Relaxed point defects in CuAgGe2Li4 (I-42d)

Each is one defect in a periodic cell, named by the atoms that it adds and removes. Nearby atoms may have rearranged, and its site needn't be the most stable one. Unless it was free, the lattice is the bulk crystal's, which may come from another functional.

One Cu vacancy (Ag10Cu9Ge20Li40), relaxed in r2SCAN+rVV10:
79
Lattice="9.0981 3.0327 -6.0086 -3.0327 9.0981 -6.0086 -3.0327 9.0981 6.0086" pbc="T T T"
Cu 6.099 9.126 -9.051
Ag 3.067 12.167 -9.037
Ge 4.551 7.731 -7.499
Ge 1.542 10.467 -7.519
Li 4.537 10.489 -7.527
Li 1.517 13.738 -7.533
Ge 4.554 13.802 -7.49
Li 4.562 16.579 -7.544
Li 3.032 12.132 -6.131
Li 3.029 18.112 -6.115
Ag 6.088 6.051 -5.982
Cu 3.021 9.095 -6.017
Ag -0.015 12.108 -6.035
Cu 3.029 15.175 -6
Li 0.085 9.094 -5.902
Li 6.064 9.098 -5.886
Li 0 15.163 -5.916
Li 7.924 4.259 -4.792
Li -1.859 7.872 -4.792
Ge 4.36 4.533 -4.49
Ge 1.706 7.598 -4.49
Li 4.458 7.583 -4.485
Li 1.617 10.627 -4.474
Ge 4.394 10.619 -4.528
Li -1.591 13.627 -4.498
Ge 1.666 13.645 -4.519
Li 4.423 13.659 -4.49
Li 1.591 16.699 -4.498
Ge 4.401 16.655 -4.498
Ge -1.591 10.685 -4.443
Ge 1.591 19.642 -4.443
Li 6.142 5.978 -3.188
Li -0.077 6.153 -3.188
Li 0.043 12.187 -3.088
Li -0.043 18.14 -3.088
Cu 3.033 6.065 -3.004
Ag -0.034 9.061 -3.028
Ag 6.029 9.132 -2.98
Cu -3.066 12.103 -3.042
Cu 3.061 12.098 -2.967
Ag 0 15.163 -3.004
Li -2.977 15.121 -2.921
Li 2.977 15.206 -2.921
Li 2.945 2.956 -2.82
Li -3.033 9.098 -2.838
Li 3.12 9.175 -2.82
Ge 4.478 13.573 -1.566
Ge -4.478 16.754 -1.566
Li -1.529 4.65 -1.535
Ge 1.5 4.738 -1.519
Ge -1.521 7.427 -1.481
Ge 4.565 7.392 -1.519
Li 1.516 7.491 -1.524
Li -1.504 10.74 -1.519
Ge 1.491 10.762 -1.511
Ge -1.518 13.497 -1.49
Li 1.536 13.573 -1.511
Li -1.536 16.754 -1.511
Li 1.226 1.174 -1.217
Li 4.84 10.957 -1.217
Li 0.004 3.117 -0.107
Li 0 9.097 -0.122
Li 0 15.163 -0.093
Cu 0.004 6.054 0.009
Ag -3.033 9.098 0
Ag 3.047 9.121 -0.026
Cu 0.012 12.134 -0.009
Ag -3.055 15.178 0.026
Li -3.032 12.131 0.122
Li 2.948 12.134 0.107
Ge -1.369 4.574 1.511
Li -1.391 7.57 1.519
Ge 1.367 7.584 1.49
Ge -1.361 10.61 1.481
Li 1.416 10.602 1.535
Li -1.425 13.646 1.524
Li -3.033 9.098 2.838
Cu -0.028 9.131 3.042
Ag -2.996 12.097 3.028
